Relaxed surfaces of ScCu4Al (F-43m)

Miller indices refer to the conventional cell with roughly a = 6.9 Å. A slab's termination, or an adsorbate's site, needn't be the most stable one. Unless it was free, the lattice is the bulk crystal's, which may come from another functional.

A (111) slab with O added as an adsorbate (Al2Cu8OSc2), relaxed in RPBE with the first 6 atoms held:
13
Lattice="4.9762 0 0 -2.4881 4.3095 0 0 0 21.5013" pbc="T T F"
Cu 0 1.406 6.305
Cu -1.271 3.607 6.305
Cu 1.271 3.607 6.305
Al 2.488 1.437 7.722
Cu 0 2.873 8.227
Sc 0 0 8.738
Cu 2.526 0.053 10.193
Cu -1.215 2.197 10.34
Cu 1.261 2.196 10.334
Al 0.141 0.004 11.742
Cu 2.392 1.43 12.356
Sc 0.216 2.993 12.809
O 3.874 0.216 13.158

A (111) slab with O added as an adsorbate (Al2Cu8OSc2), relaxed in RPBE with the first 6 atoms held:
13
Lattice="4.9762 0 0 -2.4881 4.3095 0 0 0 21.5013" pbc="T T F"
Cu 0 1.406 6.305
Cu -1.271 3.607 6.305
Cu 1.271 3.607 6.305
Al 2.488 1.437 7.722
Cu 0 2.873 8.227
Sc 0 0 8.738
Cu 2.561 0.04 10.245
Cu 1.316 2.198 10.245
Cu -1.162 2.202 10.42
Al 0.151 0.087 11.681
Cu 2.391 1.38 12.311
Sc 0.258 3.022 12.84
O 1.852 3.943 13.286

A (111) slab with OH added as an adsorbate (Al2Cu8HOSc2), relaxed in RPBE with the first 6 atoms held:
14
Lattice="4.9762 0 0 -2.4881 4.3095 0 0 0 21.5013" pbc="T T F"
Cu 0 1.406 6.305
Cu -1.271 3.607 6.305
Cu 1.271 3.607 6.305
Al 2.488 1.437 7.722
Cu 0 2.873 8.227
Sc 0 0 8.738
Cu -1.241 2.157 10.304
Cu 1.241 2.157 10.304
Cu 0 4.306 10.304
Al 0 0 11.706
Cu 2.488 1.437 12.341
Sc 0 2.873 13.061
O 0 2.873 14.914
H 0 2.873 15.877
